Relaxed structures from a DFT study of Fe on S's site in free-standing monolayer 2H-WS2

They can include metastable forms and reference structures, such as a clean host or a free molecule. Learned potentials proposed many of the starting structures, and made any amorphous part.

A slab (FeS71W36, charge -2, net moment 4 μB), relaxed in HSE06:
108
Lattice="18.9535 0 0 -9.4768 16.4142 0 0 0 19" pbc="T T F"
S 0 1.828 7.82
S 3.21 1.805 7.818
S 15.748 1.806 7.818
S -1.585 4.597 7.824
S 1.581 4.591 7.828
S -7.859 15.485 7.822
S 7.86 15.484 7.822
S 6.335 1.821 7.874
S 9.478 1.822 7.888
S 12.62 1.821 7.873
S 4.745 4.565 7.876
S 7.9 4.562 7.892
S 11.053 4.562 7.891
S 14.207 4.566 7.874
S -3.163 7.305 7.881
S 0 7.308 7.871
S 3.162 7.301 7.883
S 6.319 7.3 7.897
S 9.476 7.3 7.901
S 12.634 7.301 7.895
S -4.738 10.032 7.896
S -1.579 10.034 7.889
S 1.58 10.034 7.89
S 4.739 10.031 7.897
S 7.897 10.034 7.899
S 11.056 10.034 7.898
S -6.313 12.761 7.882
S -3.151 12.759 7.886
S 0.001 12.761 7.889
S 3.153 12.759 7.887
S 6.313 12.761 7.883
S 9.477 12.768 7.883
S -4.714 15.488 7.862
S -1.569 15.495 7.882
S 1.572 15.495 7.883
S 4.718 15.49 7.864
W 1.618 2.726 9.339
W 17.338 2.741 9.335
W 9.477 16.397 9.337
W 3.175 0.004 9.394
W 15.786 0.004 9.395
W 4.744 2.726 9.415
W 7.9 2.733 9.444
W 11.056 2.733 9.444
W 14.211 2.727 9.413
W -3.15 5.471 9.419
W -0.004 5.466 9.402
W 3.148 5.467 9.42
W 6.317 5.471 9.444
W 12.636 5.471 9.443
W -1.578 8.208 9.439
W 1.578 8.207 9.44
W 0.001 10.941 9.449
W 9.477 10.952 9.45
W -7.89 13.696 9.423
W -4.73 13.677 9.435
W -1.576 13.675 9.445
W 1.578 13.675 9.446
W 4.732 13.677 9.436
W 7.891 13.695 9.423
W -3.15 16.409 9.431
W 0.001 16.41 9.444
W 3.152 16.41 9.432
W 9.477 5.472 9.453
W -4.735 8.208 9.451
W 4.735 8.206 9.452
W 7.896 8.211 9.457
W 11.057 8.211 9.456
W -6.316 10.948 9.452
W -3.155 10.942 9.45
W 3.156 10.942 9.451
W 6.316 10.948 9.453
S 3.12 1.817 10.955
S 6.308 1.818 10.99
S 9.478 1.82 11.002
S 12.648 1.82 10.99
S 15.838 1.823 10.953
S -1.553 4.498 10.956
S 1.548 4.492 10.954
S 4.722 4.546 10.98
S 14.23 4.548 10.978
S 7.892 4.556 11.004
S 11.062 4.556 11.004
S -3.148 7.279 10.996
S -0.001 7.272 10.981
S 3.147 7.276 10.997
S 6.313 7.291 11.008
S 9.477 7.296 11.012
S 12.641 7.291 11.007
S -4.736 10.033 11.009
S -1.577 10.024 11.005
S 1.578 10.024 11.006
S 4.736 10.031 11.01
S 7.898 10.041 11.01
S 11.056 10.042 11.01
S -6.321 12.788 10.996
S -3.159 12.769 11.003
S 0.001 12.765 11.005
S 3.16 12.769 11.004
S 6.323 12.788 10.997
S 9.477 12.797 10.985
S -4.745 15.51 10.975
S -1.58 15.502 11
S 1.583 15.502 11
S 4.749 15.512 10.975
S -7.917 15.57 10.955
S 7.921 15.568 10.956
Fe 0.007 1.811 11.182

A slab (FeS71W36, charge +1, net moment 3 μB), relaxed in rev-vdW-DF2:
108
Lattice="19.0394 0 0 -9.5197 16.4886 0 0 0 19" pbc="T T F"
S 0 1.832 7.793
S 3.192 1.833 7.863
S 6.351 1.839 7.926
S 9.52 1.837 7.937
S 12.689 1.839 7.926
S 15.848 1.834 7.863
S -1.597 4.595 7.863
S 1.597 4.595 7.863
S 4.766 4.583 7.923
S 7.935 4.583 7.939
S 11.104 4.583 7.939
S 14.274 4.583 7.923
S -3.181 7.328 7.926
S 0 7.343 7.911
S 3.181 7.329 7.925
S 6.35 7.329 7.939
S 9.52 7.328 7.943
S 12.69 7.329 7.939
S -4.764 10.074 7.937
S -1.59 10.079 7.929
S 1.59 10.079 7.929
S 4.764 10.074 7.937
S 7.934 10.073 7.939
S 11.105 10.073 7.939
S -6.35 12.818 7.926
S -3.173 12.82 7.929
S 0 12.824 7.931
S 3.173 12.821 7.929
S 6.35 12.818 7.925
S 9.52 12.818 7.923
S -7.926 15.556 7.863
S -4.747 15.565 7.911
S -1.583 15.574 7.929
S 1.583 15.574 7.929
S 4.747 15.565 7.911
S 7.925 15.556 7.863
W 0 0.032 9.392
W -1.559 2.732 9.393
W 1.559 2.732 9.392
W 3.158 0.009 9.451
W 6.343 0.004 9.497
W 9.52 0.002 9.508
W 12.696 0.004 9.497
W 15.881 0.009 9.451
W 4.745 2.746 9.488
W 7.929 2.749 9.512
W 11.11 2.749 9.512
W 14.295 2.746 9.488
W -3.164 5.484 9.488
W 0 5.479 9.451
W 3.164 5.484 9.488
W 6.344 5.495 9.511
W 9.52 5.496 9.518
W 12.695 5.495 9.511
W -4.759 8.24 9.512
W -1.588 8.239 9.497
W 1.589 8.239 9.497
W 4.759 8.24 9.512
W 7.933 8.244 9.518
W 11.106 8.244 9.518
W -6.35 10.995 9.512
W -3.175 10.991 9.508
W 0 10.99 9.505
W 3.175 10.991 9.508
W 6.35 10.995 9.512
W 9.52 10.995 9.511
W -4.765 13.741 9.497
W -1.589 13.742 9.505
W 1.589 13.742 9.505
W 4.765 13.741 9.497
W -7.939 13.754 9.488
W 7.939 13.754 9.488
S 3.102 1.823 11.028
S 15.938 1.823 11.028
S -1.543 4.523 11.028
S 1.543 4.523 11.028
S -7.961 15.639 11.028
S 7.961 15.639 11.028
S 6.326 1.832 11.075
S 9.52 1.832 11.086
S 12.713 1.832 11.075
S 4.745 4.571 11.072
S 7.928 4.578 11.091
S 11.111 4.578 11.091
S 14.295 4.571 11.072
S -3.163 7.31 11.075
S 0 7.301 11.054
S 3.163 7.31 11.075
S 6.342 7.325 11.091
S 9.52 7.328 11.095
S 12.697 7.325 11.091
S -4.76 10.076 11.086
S -1.586 10.069 11.079
S 1.586 10.069 11.079
S 4.76 10.076 11.086
S 7.934 10.082 11.091
S 11.106 10.082 11.091
S -6.357 12.842 11.075
S -3.179 12.829 11.079
S 0 12.824 11.08
S 3.179 12.829 11.079
S 6.357 12.842 11.075
S 9.52 12.842 11.072
S -4.783 15.586 11.054
S -1.594 15.576 11.079
S 1.594 15.575 11.079
S 4.783 15.586 11.054
Fe 0.002 1.832 11.207

A slab (FeS71W36, net moment 2 μB), relaxed in rev-vdW-DF2:
108
Lattice="19.0394 0 0 -9.5197 16.4886 0 0 0 19" pbc="T T F"
S 0 1.832 7.795
S 3.192 1.83 7.863
S 6.352 1.836 7.925
S 9.52 1.836 7.938
S 12.688 1.837 7.925
S 15.846 1.83 7.861
S -1.596 4.599 7.859
S 1.596 4.595 7.858
S 4.764 4.583 7.922
S 7.935 4.582 7.941
S 11.105 4.582 7.941
S 14.275 4.583 7.921
S -3.18 7.33 7.924
S 0.001 7.348 7.903
S 3.18 7.328 7.926
S 6.349 7.329 7.942
S 9.52 7.328 7.947
S 12.691 7.329 7.941
S -4.763 10.075 7.938
S -1.589 10.081 7.928
S 1.59 10.08 7.928
S 4.764 10.074 7.939
S 7.934 10.074 7.942
S 11.106 10.074 7.941
S -6.348 12.818 7.925
S -3.172 12.821 7.93
S 0 12.825 7.931
S 3.172 12.82 7.929
S 6.35 12.819 7.926
S 9.52 12.819 7.923
S -7.923 15.558 7.863
S -4.748 15.565 7.911
S -1.583 15.573 7.93
S 1.582 15.573 7.929
S 4.745 15.563 7.905
S 7.926 15.558 7.86
W -0.001 0.034 9.393
W 15.875 0.005 9.448
W -1.552 2.729 9.391
W 1.555 2.732 9.392
W 0 5.488 9.446
W 3.16 0.007 9.452
W 6.343 0.002 9.497
W 9.52 0 9.508
W 12.697 0.001 9.495
W 4.745 2.745 9.484
W 7.929 2.747 9.512
W 11.111 2.747 9.512
W 14.295 2.744 9.483
W -3.161 5.484 9.483
W 3.16 5.482 9.485
W 6.342 5.493 9.512
W 9.52 5.495 9.52
W 12.698 5.493 9.511
W -4.757 8.241 9.512
W -1.586 8.241 9.494
W 1.586 8.241 9.495
W 4.757 8.24 9.513
W 7.932 8.245 9.52
W 11.107 8.245 9.52
W -6.348 10.996 9.512
W -3.174 10.992 9.508
W 0 10.991 9.505
W 3.174 10.992 9.508
W 6.349 10.997 9.513
W 9.52 10.997 9.512
W -4.763 13.742 9.497
W -1.588 13.741 9.506
W 1.588 13.741 9.505
W 4.763 13.743 9.496
W -7.938 13.755 9.485
W 7.94 13.758 9.485
S 3.096 1.827 11.022
S 15.948 1.822 11.018
S -1.534 4.515 11.018
S 1.533 4.513 11.023
S -7.968 15.642 11.024
S 7.966 15.649 11.025
S 6.324 1.831 11.074
S 9.52 1.83 11.086
S 12.717 1.83 11.072
S 4.739 4.568 11.069
S 7.927 4.577 11.09
S 11.114 4.576 11.09
S 14.302 4.568 11.068
S -3.159 7.308 11.072
S 0 7.303 11.052
S 3.159 7.307 11.073
S 6.34 7.324 11.091
S 9.52 7.328 11.096
S 12.7 7.324 11.09
S -4.758 10.077 11.086
S -1.585 10.069 11.077
S 1.585 10.069 11.078
S 4.759 10.077 11.086
S 7.934 10.084 11.091
S 11.106 10.084 11.09
S -6.357 12.845 11.074
S -3.179 12.829 11.079
S 0 12.824 11.08
S 3.179 12.829 11.078
S 6.358 12.846 11.073
S 9.52 12.848 11.07
S -4.784 15.586 11.054
S -1.593 15.575 11.079
S 1.594 15.575 11.078
S 4.782 15.585 11.053
Fe -0.02 1.853 11.205

A slab (FeS71W36, charge -1, net moment 5 μB), relaxed in rev-vdW-DF2:
108
Lattice="19.0394 0 0 -9.5197 16.4886 0 0 0 19" pbc="T T F"
S 0 1.832 7.828
S 3.205 1.817 7.85
S 6.355 1.833 7.909
S 9.52 1.834 7.922
S 12.685 1.833 7.909
S 15.835 1.817 7.851
S -1.59 4.615 7.851
S 1.589 4.615 7.851
S 4.764 4.582 7.907
S 7.935 4.581 7.925
S 11.105 4.581 7.925
S 14.275 4.583 7.907
S -3.178 7.335 7.909
S 0 7.349 7.895
S 3.178 7.335 7.908
S 6.348 7.329 7.925
S 9.52 7.328 7.93
S 12.692 7.33 7.925
S -4.761 10.076 7.922
S -1.588 10.083 7.914
S 1.588 10.083 7.913
S 4.761 10.075 7.922
S 7.933 10.075 7.925
S 11.107 10.075 7.925
S -6.343 12.817 7.909
S -3.168 12.82 7.914
S 0 12.824 7.916
S 3.168 12.82 7.913
S 6.343 12.817 7.908
S 9.52 12.82 7.907
S -7.904 15.553 7.851
S -4.741 15.562 7.895
S -1.58 15.571 7.913
S 1.58 15.57 7.913
S 4.741 15.562 7.894
S 7.904 15.552 7.85
W 3.174 0 9.442
W 15.866 0 9.442
W 1.596 2.753 9.384
W 17.444 2.754 9.385
W 0 5.496 9.442
W 9.519 16.478 9.385
W 9.52 -0.002 9.493
W 4.751 2.739 9.467
W 7.931 2.746 9.496
W 11.109 2.746 9.496
W 14.288 2.739 9.467
W -3.161 5.493 9.467
W 3.161 5.493 9.467
W 6.342 5.494 9.493
W 9.52 5.495 9.503
W 12.697 5.494 9.493
W -4.757 8.243 9.496
W -1.586 8.247 9.481
W 1.586 8.247 9.481
W 4.757 8.243 9.496
W 7.932 8.245 9.502
W 11.108 8.245 9.503
W -6.346 10.996 9.496
W -3.172 10.993 9.493
W 0 10.993 9.491
W 3.172 10.993 9.493
W 6.346 10.996 9.496
W 9.52 10.998 9.493
W -4.757 13.739 9.481
W -1.586 13.74 9.491
W 1.586 13.74 9.49
W 4.757 13.739 9.481
W -7.93 13.753 9.467
W 7.929 13.752 9.467
W -3.17 16.487 9.481
W 3.171 16.487 9.481
S 3.114 1.823 11.022
S 15.927 1.824 11.021
S -1.549 4.532 11.022
S 1.549 4.532 11.021
S 4.739 4.568 11.048
S 14.3 4.568 11.048
S 0 7.312 11.04
S 9.52 12.849 11.048
S -7.956 15.63 11.022
S -4.773 15.581 11.04
S 4.774 15.581 11.04
S 7.955 15.629 11.021
S 6.328 1.828 11.058
S 9.52 1.83 11.07
S 12.712 1.828 11.058
S 7.926 4.577 11.072
S 11.113 4.577 11.072
S -3.161 7.314 11.058
S 3.161 7.314 11.058
S 6.34 7.324 11.072
S 9.52 7.328 11.077
S 12.699 7.324 11.072
S -4.758 10.078 11.07
S -1.585 10.072 11.065
S 1.585 10.072 11.065
S 4.758 10.077 11.069
S 7.933 10.084 11.072
S 11.106 10.084 11.072
S -6.353 12.843 11.058
S -3.176 12.828 11.065
S 0 12.824 11.066
S 3.176 12.828 11.065
S 6.352 12.842 11.058
S -1.591 15.573 11.065
S 1.591 15.573 11.065
Fe 0 1.833 11.172

A slab (FeS71W36, charge -2, net moment 4 μB), relaxed in rev-vdW-DF2:
108
Lattice="19.0394 0 0 -9.5197 16.4886 0 0 0 19" pbc="T T F"
S 0.001 1.835 7.83
S 3.208 1.816 7.857
S 6.356 1.832 7.923
S 9.52 1.832 7.939
S 12.685 1.832 7.924
S 15.834 1.816 7.858
S -1.589 4.616 7.863
S 1.589 4.616 7.862
S 4.764 4.583 7.922
S 7.935 4.581 7.944
S 11.105 4.581 7.944
S 14.276 4.583 7.923
S -3.177 7.336 7.926
S 3.177 7.337 7.925
S 6.348 7.33 7.944
S 12.692 7.33 7.945
S 0 7.35 7.907
S -4.762 10.077 7.94
S -1.588 10.083 7.931
S 1.587 10.083 7.93
S 4.761 10.076 7.939
S 7.933 10.076 7.945
S 11.107 10.076 7.946
S -6.344 12.819 7.926
S -3.166 12.818 7.929
S 0 12.823 7.933
S 3.165 12.818 7.928
S 6.343 12.818 7.925
S 9.52 12.822 7.924
S -7.905 15.556 7.864
S -4.732 15.557 7.895
S -1.579 15.568 7.928
S 1.579 15.568 7.928
S 4.731 15.556 7.894
S 7.903 15.553 7.861
S 9.52 7.329 7.951
W -0.005 0.009 9.398
W 1.597 2.749 9.39
W 17.447 2.749 9.392
W 4.749 2.736 9.478
W 7.931 2.744 9.512
W 11.109 2.744 9.512
W 14.292 2.735 9.479
W -3.157 5.493 9.48
W 0 5.497 9.455
W 3.158 5.493 9.479
W 6.34 5.492 9.509
W 9.52 5.495 9.522
W 12.7 5.492 9.51
W -4.756 8.245 9.514
W -1.584 8.248 9.497
W 1.584 8.248 9.497
W 4.756 8.245 9.513
W 7.931 8.246 9.522
W 11.108 8.246 9.523
W -6.344 10.998 9.514
W -3.172 10.992 9.51
W 0 10.993 9.507
W 3.171 10.992 9.51
W 6.343 10.997 9.514
W 9.52 11.001 9.511
W -4.753 13.743 9.494
W -1.585 13.74 9.506
W 1.585 13.74 9.506
W 4.752 13.742 9.493
W -7.928 13.761 9.48
W 7.927 13.759 9.479
W -6.329 16.481 9.451
W -3.171 16.482 9.493
W 0 16.484 9.509
W 3.171 16.482 9.493
W 6.33 16.477 9.45
S 3.101 1.818 11.027
S 15.94 1.816 11.025
S -1.544 4.518 11.028
S 1.545 4.519 11.027
S -7.959 15.654 11.022
S 7.956 15.651 11.024
S 6.325 1.825 11.071
S 9.52 1.827 11.086
S 12.716 1.825 11.07
S 4.734 4.564 11.059
S 7.924 4.575 11.088
S 11.116 4.575 11.088
S 14.306 4.563 11.06
S -3.158 7.313 11.073
S 0 7.309 11.056
S 3.158 7.312 11.073
S 6.338 7.323 11.089
S 9.52 7.328 11.096
S 12.702 7.323 11.089
S -4.757 10.079 11.088
S -1.585 10.072 11.081
S 1.585 10.071 11.081
S 4.756 10.078 11.087
S 7.933 10.088 11.089
S 11.106 10.088 11.09
S -6.352 12.85 11.072
S -3.176 12.828 11.079
S 0 12.824 11.082
S 3.176 12.828 11.079
S 6.351 12.849 11.071
S 9.52 12.859 11.06
S -4.769 15.579 11.057
S -1.592 15.573 11.079
S 1.592 15.573 11.079
S 4.768 15.578 11.057
Fe 0.003 1.819 11.17
